Relaxed crystal structures

In3SbO6 (R-3), relaxed in r2SCAN:
{"group": "R-3", "cell": {"a": 5.452, "c": 35.672}, "sites": [["In", "6c", 0, 0, 0.0914], ["In", "6c", 0, 0, 0.1776], ["Sb", "6c", 0, 0, 0.2935], ["In", "6c", 0, 0, 0.4375], ["O", "18f", 0.6964, -0.0099, 0.1328], ["O", "18f", 0.3152, 0.9759, 0.3995]]}

In2GaO4(OH) (Pmn21), relaxed in r2SCAN:
{"group": "Pmn2_1", "cell": {"a": 3.304, "b": 10.756, "c": 5.722}, "sites": [["Ga", "2a", 0, 0.5018, 0.3333], ["In", "2a", 0, 0.2142, 0.0052], ["In", "2a", 0, 0.7822, 0.9951], ["O", "2a", 0, 0.501, 0.6667], ["O", "2a", 0, 0.3179, 0.3365], ["O", "2a", 0, 0.686, 0.3301], ["O", "2a", 0, 0.1158, 0.6656], ["O", "2a", 0, 0.8812, 0.6683], ["H", "2a", 0, 0.0192, 0.666]]}

TlIn2GaO5 (P63/mmc), relaxed in r2SCAN:
{"group": "P6_3/mmc", "cell": {"a": 3.308, "c": 25.162}, "sites": [["Tl", "2a", 0, 0, 0], ["In", "4f", "2/3", "1/3", 0.1287], ["Ga", "2b", 0, 0, 0.25], ["O", "4f", "1/3", "2/3", 0.0844], ["O", "4e", 0, 0, 0.1713], ["O", "2c", "1/3", "2/3", 0.25]]}

TlIn2GaO5 (Pnma), relaxed in r2SCAN:
{"group": "Pnma", "cell": {"a": 27.565, "b": 3.305, "c": 5.659}, "sites": [["Tl", "4c", 0.0339, 0.25, 0.2525], ["In", "4c", 0.1353, 0.25, 0.8774], ["In", "4c", 0.3576, 0.25, 0.8811], ["Ga", "4c", 0.251, 0.25, 0.2156], ["O", "4c", 0.2477, 0.25, 0.5501], ["O", "4c", 0.1791, 0.25, 0.2034], ["O", "4c", 0.323, 0.25, 0.2236], ["O", "4c", 0.1003, 0.25, 0.5337], ["O", "4c", 0.4036, 0.25, 0.5612]]}

KIn3Ga2O8 (R-3m), relaxed in r2SCAN:
{"group": "R-3m", "cell": {"a": 3.298, "c": 55.065}, "sites": [["K", "3a", 0, 0, 0], ["In", "3b", 0, 0, 0.5], ["In", "6c", 0, 0, 0.3889], ["Ga", "6c", 0, 0, 0.1111], ["O", "6c", 0, 0, 0.7015], ["O", "6c", 0, 0, 0.0751], ["O", "6c", 0, 0, 0.7778], ["O", "6c", 0, 0, 0.1471]]}

RbIn3Ga2O8 (R-3m), relaxed in r2SCAN:
{"group": "R-3m", "cell": {"a": 3.308, "c": 55.959}, "sites": [["Rb", "3a", 0, 0, 0], ["In", "3b", 0, 0, 0.5], ["In", "6c", 0, 0, 0.3909], ["Ga", "6c", 0, 0, 0.1121], ["O", "6c", 0, 0, 0.7039], ["O", "6c", 0, 0, 0.0767], ["O", "6c", 0, 0, 0.7788], ["O", "6c", 0, 0, 0.1475]]}

RbTlIn6Ga4O16 (P2/m), relaxed in r2SCAN:
{"group": "P2/m", "cell": {"a": 5.741, "b": 3.303, "c": 18.738, "beta": 95.72}, "sites": [["Rb", "1a", 0, 0, 0], ["Tl", "1e", 0.5, 0.5, 0], ["In", "1g", 0.5, 0, 0.5], ["In", "1f", 0, 0.5, 0.5], ["In", "2m", 0.3932, 0, 0.1724], ["In", "2n", 0.8936, 0.5, 0.1729], ["Ga", "2m", 0.1141, 0, 0.3364], ["Ga", "2n", 0.6141, 0.5, 0.3362], ["O", "2m", 0.7065, 0, 0.1122], ["O", "2n", 0.2079, 0.5, 0.1123], ["O", "2m", 0.0788, 0, 0.2301], ["O", "2n", 0.5793, 0.5, 0.2301], ["O", "2m", 0.7813, 0, 0.3363], ["O", "2n", 0.2811, 0.5, 0.3362], ["O", "2m", 0.1482, 0, 0.4424], ["O", "2n", 0.6481, 0.5, 0.4424]]}

KTlIn6Ga4O16 (P2/m), relaxed in r2SCAN:
{"group": "P2/m", "cell": {"a": 5.728, "b": 3.3, "c": 18.607, "beta": 95.76}, "sites": [["K", "1a", 0, 0, 0], ["Tl", "1e", 0.5, 0.5, 0], ["In", "1g", 0.5, 0, 0.5], ["In", "1f", 0, 0.5, 0.5], ["In", "2m", 0.3916, 0, 0.1693], ["In", "2n", 0.893, 0.5, 0.1706], ["Ga", "2m", 0.1135, 0, 0.3351], ["Ga", "2n", 0.613, 0.5, 0.3348], ["O", "2m", 0.7081, 0, 0.1096], ["O", "2n", 0.2035, 0.5, 0.1083], ["O", "2m", 0.0792, 0, 0.2281], ["O", "2n", 0.5769, 0.5, 0.2277], ["O", "2m", 0.7801, 0, 0.3347], ["O", "2n", 0.2801, 0.5, 0.3351], ["O", "2m", 0.1478, 0, 0.4419], ["O", "2n", 0.6479, 0.5, 0.4418]]}

K2TlIn9Ga6O24 (C2/m), relaxed in r2SCAN:
{"group": "C2/m", "cell": {"a": 5.721, "b": 9.909, "c": 18.547, "beta": 95.9}, "sites": [["Tl", "2a", 0, 0, 0], ["K", "4g", 0, 0.3333, 0], ["In", "2d", 0, 0.5, 0.5], ["In", "4h", 0, 0.1667, 0.5], ["In", "4i", 0.3892, 0, 0.1688], ["In", "8j", 0.3896, 0.3335, 0.1688], ["Ga", "4i", 0.1115, 0, 0.3343], ["Ga", "8j", 0.1115, 0.3334, 0.3344], ["O", "4i", 0.7007, 0, 0.1073], ["O", "8j", 0.7032, 0.3325, 0.1073], ["O", "4i", 0.0756, 0, 0.2269], ["O", "8j", 0.0756, 0.3333, 0.227], ["O", "4i", 0.7782, 0, 0.3343], ["O", "8j", 0.778, 0.3333, 0.3343], ["O", "4i", 0.1473, 0, 0.4417], ["O", "8j", 0.1472, 0.3333, 0.4416]]}

CsIn3Ga2O8 (R-3m), relaxed in r2SCAN:
{"group": "R-3m", "cell": {"a": 3.33, "c": 56.807}, "sites": [["Cs", "3a", 0, 0, 0], ["In", "3b", 0, 0, 0.5], ["In", "6c", 0, 0, 0.3931], ["Ga", "6c", 0, 0, 0.1132], ["O", "6c", 0, 0, 0.7066], ["O", "6c", 0, 0, 0.0784], ["O", "6c", 0, 0, 0.7799], ["O", "6c", 0, 0, 0.1479]]}

K2TlIn9Ga6O24 (P-3m1), relaxed in r2SCAN:
{"group": "P-3m1", "cell": {"a": 3.3, "c": 55.419}, "sites": [["Tl", "1a", 0, 0, 0], ["K", "2d", "2/3", "1/3", 0.3344], ["In", "2d", "1/3", "2/3", 0.0585], ["In", "2d", "1/3", "2/3", 0.1689], ["In", "2d", "1/3", "2/3", 0.2792], ["In", "2c", 0, 0, 0.3897], ["In", "1b", 0, 0, 0.5], ["Ga", "2c", 0, 0, 0.1137], ["Ga", "2d", "2/3", "1/3", 0.2241], ["Ga", "2d", "2/3", "1/3", 0.4448], ["O", "2d", "2/3", "1/3", 0.0383], ["O", "2c", 0, 0, 0.078], ["O", "2d", "2/3", "1/3", 0.1137], ["O", "2c", 0, 0, 0.1494], ["O", "2d", "2/3", "1/3", 0.1883], ["O", "2c", 0, 0, 0.2241], ["O", "2d", "2/3", "1/3", 0.2598], ["O", "2c", 0, 0, 0.2998], ["O", "2d", "1/3", "2/3", 0.3691], ["O", "2d", "2/3", "1/3", 0.4091], ["O", "2d", "1/3", "2/3", 0.4448], ["O", "2d", "2/3", "1/3", 0.4805]]}

K2TlIn9Ga6O24 (C2/m), relaxed in r2SCAN:
{"group": "C2/m", "cell": {"a": 5.755, "b": 9.969, "c": 18.338, "beta": 96.01}, "sites": [["Tl", "2a", 0, 0, 0], ["K", "4g", 0, 0.3333, 0], ["In", "2d", 0, 0.5, 0.5], ["In", "4h", 0, 0.1667, 0.5], ["In", "4i", 0.3898, 0, 0.1701], ["In", "8j", 0.3902, 0.3335, 0.1701], ["Ga", "4i", 0.1117, 0, 0.335], ["Ga", "8j", 0.1116, 0.3333, 0.335], ["O", "4i", 0.701, 0, 0.1083], ["O", "8j", 0.7037, 0.3325, 0.1083], ["O", "4i", 0.0758, 0, 0.2275], ["O", "8j", 0.0759, 0.3333, 0.2276], ["O", "4i", 0.4449, 0, 0.3349], ["O", "8j", 0.445, 0.3334, 0.3349], ["O", "4i", 0.1475, 0, 0.4423], ["O", "8j", 0.1474, 0.3333, 0.4423]]}
